Relaxed point defects in AlFeCo2 (Fm-3m)

Each is one defect in a periodic cell, named by the atoms that it adds and removes. Nearby atoms may have rearranged, and its site needn't be the most stable one. Unless it was free, the lattice is the bulk crystal's, which may come from another functional.

One Co vacancy (Al16Co31Fe16, net moment 78.1 μB), relaxed in r2SCAN:
63
Lattice="-5.6587 5.6587 -5.6587 5.6587 5.6587 -5.6587 5.6587 -5.6587 -5.6587" pbc="T T T"
Co 4.254 4.254 -15.566
Fe 2.833 2.833 -14.146
Al 5.655 2.828 -14.143
Al 2.828 5.655 -14.143
Co 4.234 1.419 -12.722
Co 1.419 4.234 -12.722
Co 4.233 4.233 -12.721
Fe 2.809 0.02 -11.297
Al 0.063 0.063 -11.255
Fe 0.02 2.809 -11.297
Al 2.767 2.767 -11.255
Fe 5.658 2.833 -11.322
Fe 2.833 5.658 -11.322
Al 5.655 5.655 -11.316
Co 4.234 -1.405 -9.899
Co 4.275 1.415 -9.903
Co 7.073 1.415 -9.903
Co 9.871 1.415 -9.903
Co -1.405 4.234 -9.899
Co 4.234 4.234 -9.907
Co 1.415 4.275 -9.903
Co 1.415 7.073 -9.903
Co 1.415 9.871 -9.903
Al 2.767 0.063 -8.551
Al 0.063 2.767 -8.551
Fe 2.833 -2.829 -8.484
Al 5.655 -2.826 -8.489
Fe 0.02 0.02 -8.508
Fe 5.658 -0.004 -8.484
Fe -2.829 2.833 -8.484
Fe 2.809 2.809 -8.508
Al 5.66 2.833 -8.484
Al -2.826 5.655 -8.489
Fe -0.004 5.658 -8.484
Al 2.833 5.66 -8.484
Fe 5.655 5.655 -8.487
Co 4.254 -4.248 -7.064
Co 1.419 -1.405 -7.083
Co 4.233 -1.403 -7.085
Co -1.405 1.419 -7.083
Co 4.234 1.41 -7.083
Co 7.073 1.415 -7.073
Co -1.403 4.233 -7.085
Co 1.41 4.234 -7.083
Co -4.248 4.254 -7.064
Co 4.255 4.255 -7.062
Co 1.415 7.073 -7.073
Co 1.415 1.415 -7.042
Al 2.828 -2.826 -5.662
Fe 2.833 -0.004 -5.659
Al 5.655 0.001 -5.662
Al -2.826 2.828 -5.662
Fe -0.004 2.833 -5.659
Al 2.833 2.833 -5.658
Fe 5.655 2.83 -5.663
Al 0.001 5.655 -5.662
Fe 2.83 5.655 -5.663
Co 1.415 -1.415 -4.244
Co -1.415 1.415 -4.244
Co 1.415 1.415 -4.244
Co 4.244 1.415 -4.244
Co 1.415 4.244 -4.244
Co 1.415 1.415 -1.446

One Fe vacancy (Al16Co32Fe15, net moment 78.6 μB), relaxed in r2SCAN:
63
Lattice="-5.6587 5.6587 -5.6587 5.6587 5.6587 -5.6587 5.6587 -5.6587 -5.6587" pbc="T T T"
Co 4.245 4.245 -15.528
Al 5.663 2.828 -14.142
Al 2.828 5.663 -14.142
Co 4.248 1.414 -12.73
Co 1.414 4.248 -12.73
Co 4.246 4.246 -12.727
Fe 2.831 0.005 -11.312
Al 5.663 0.002 -11.315
Fe 0.005 2.831 -11.312
Al 2.822 2.822 -11.332
Fe 5.664 2.826 -11.314
Al 0.002 5.664 -11.315
Fe 2.826 5.665 -11.314
Co 4.248 -1.413 -9.903
Co 1.415 1.415 -9.902
Co 4.24 1.43 -9.887
Co 7.065 1.426 -9.891
Co 9.907 1.403 -9.914
Co -1.413 4.248 -9.903
Co 1.43 4.241 -9.887
Co 4.226 4.226 -9.915
Co 7.065 4.243 -9.891
Co 1.426 7.066 -9.891
Co 4.242 7.066 -9.891
Co 1.403 9.907 -9.914
Al 5.663 -2.824 -8.489
Fe 0.005 0.005 -8.486
Al 2.822 -0.014 -8.495
Fe 5.664 0.003 -8.491
Al -0.015 2.822 -8.495
Co 2.854 2.855 -8.463
Fe 5.647 5.647 -8.467
Al -2.824 5.663 -8.489
Fe 0.003 5.665 -8.491
Al 5.614 2.89 -8.428
Al 2.889 5.614 -8.428
Co 4.245 -4.211 -7.072
Co 1.414 -1.413 -7.069
Co 4.246 -1.409 -7.071
Co -1.413 1.414 -7.069
Co 1.43 1.43 -7.077
Co 4.226 1.402 -7.091
Co 7.065 1.426 -7.075
Co -4.211 4.245 -7.072
Co -1.41 4.246 -7.071
Co 1.402 4.226 -7.091
Co 1.426 7.066 -7.075
Al 2.828 -2.824 -5.654
Al 0.002 0.002 -5.654
Fe 2.826 0.003 -5.653
Al -2.824 2.828 -5.654
Fe 0.003 2.826 -5.653
Al 2.889 2.89 -5.703
Fe 5.647 2.85 -5.67
Fe 2.85 5.647 -5.67
Al 5.596 5.596 -5.721
Co 1.426 1.426 -4.252
Co 4.242 1.426 -4.252
Co 1.426 4.243 -4.252
Fe 2.832 -2.832 -2.831
Fe -2.832 2.832 -2.831
Fe 2.827 2.827 -2.827
Co 1.403 1.403 -1.41

One Al vacancy (Al15Co32Fe16, net moment 83.2 μB), relaxed in r2SCAN:
63
Lattice="-5.6587 5.6587 -5.6587 5.6587 5.6587 -5.6587 5.6587 -5.6587 -5.6587" pbc="T T T"
Co 4.283 4.283 -15.582
Co 4.241 4.242 -12.738
Co 7.074 4.24 -12.735
Co 4.239 7.074 -12.735
Fe 2.851 0.003 -11.315
Al 5.655 0.003 -11.315
Al 2.826 2.826 -11.32
Fe 5.661 2.824 -11.319
Al 8.483 2.829 -11.315
Fe 0.003 2.851 -11.315
Al 0.002 5.655 -11.315
Fe 2.824 5.661 -11.319
Al 2.828 8.483 -11.315
Co 1.372 1.372 -9.946
Co 4.24 1.422 -9.895
Co 7.063 1.424 -9.893
Co 9.926 1.387 -9.93
Co 1.422 4.241 -9.895
Co 4.242 4.242 -9.936
Co 7.061 4.238 -9.891
Co 1.424 7.064 -9.893
Co 4.238 7.061 -9.891
Co 1.387 9.926 -9.93
Fe 0.003 0.003 -8.466
Al 2.826 -0.002 -8.492
Fe 5.661 -0.002 -8.494
Al 8.483 0.003 -8.489
Al -0.003 2.826 -8.492
Fe 8.481 2.829 -8.488
Fe 2.851 2.851 -8.466
Fe 5.638 5.638 -8.494
Fe -0.002 5.661 -8.494
Al 0.003 8.483 -8.489
Fe 2.829 8.482 -8.488
Al 5.596 2.882 -8.436
Al 2.882 5.596 -8.436
Co 4.241 -1.42 -7.076
Co 7.074 -1.417 -7.078
Co 1.422 1.422 -7.077
Co 4.242 1.382 -7.076
Co 7.061 1.426 -7.08
Co -1.421 4.242 -7.076
Co 1.382 4.242 -7.076
Co -1.417 7.074 -7.078
Co 1.426 7.061 -7.08
Co 4.283 -4.265 -7.035
Co -4.265 4.283 -7.035
Al 0.002 0.003 -5.662
Fe 2.824 -0.002 -5.657
Fe -0.002 2.824 -5.657
Fe 5.638 2.823 -5.679
Al 2.882 2.882 -5.722
Fe 2.823 5.638 -5.679
Co 5.621 5.621 -5.696
Co 1.424 1.424 -4.254
Co 4.238 1.426 -4.257
Co 1.426 4.238 -4.257
Co 4.239 -1.417 -4.243
Co -1.417 4.24 -4.243
Al 2.828 0.003 -2.835
Al 0.003 2.829 -2.835
Fe 2.829 2.829 -2.836
Co 1.387 1.387 -1.391
